Relaxed surfaces of ScAs (Fm-3m)

Miller indices refer to the conventional cell with roughly a = 5.5 Å. A slab's termination, or an adsorbate's site, needn't be the most stable one. Unless it was free, the lattice is the bulk crystal's, which may come from another functional.

A (100) slab (3 As and 3 Sc atoms), relaxed in RPBE:
6
Lattice="3.9144 0 0 0 3.9144 0 0 0 20.4358" pbc="T T F"
As 1.957 1.957 7.363
Sc 0 0 7.559
As 0 0 10.218
Sc 1.957 1.957 10.218
Sc 0 0 12.877
As 1.957 1.957 13.073

A (100) slab with N added as an adsorbate (6 As, 1 N and 6 Sc atoms), relaxed in RPBE with the first 8 atoms held:
13
Lattice="3.9144 3.9144 0 -3.9144 3.9144 0 0 0 20.4358" pbc="T T F"
As -1.957 1.957 6.113
As 1.957 1.957 6.113
Sc 0 0 6.309
Sc 0 3.914 6.309
As 0 0 8.968
Sc -1.957 1.957 8.968
Sc 1.957 1.957 8.968
As 0 3.914 8.968
Sc 0.064 0.238 11.743
Sc 0.064 3.676 11.743
As 1.729 5.872 11.74
As -1.63 5.872 11.794
N 0.604 1.957 12.692

A (100) slab with N added as an adsorbate (6 As, 1 N and 6 Sc atoms), relaxed in RPBE with the first 8 atoms held:
13
Lattice="3.9144 3.9144 0 -3.9144 3.9144 0 0 0 20.4358" pbc="T T F"
As -1.957 1.957 6.113
As 1.957 1.957 6.113
Sc 0 0 6.309
Sc 0 3.914 6.309
As 0 0 8.968
Sc -1.957 1.957 8.968
Sc 1.957 1.957 8.968
As 0 3.914 8.968
Sc -3.827 3.914 11.706
Sc -0.127 3.914 11.705
As 1.937 2.089 11.806
As 1.937 5.74 11.806
N -1.977 3.914 12.575
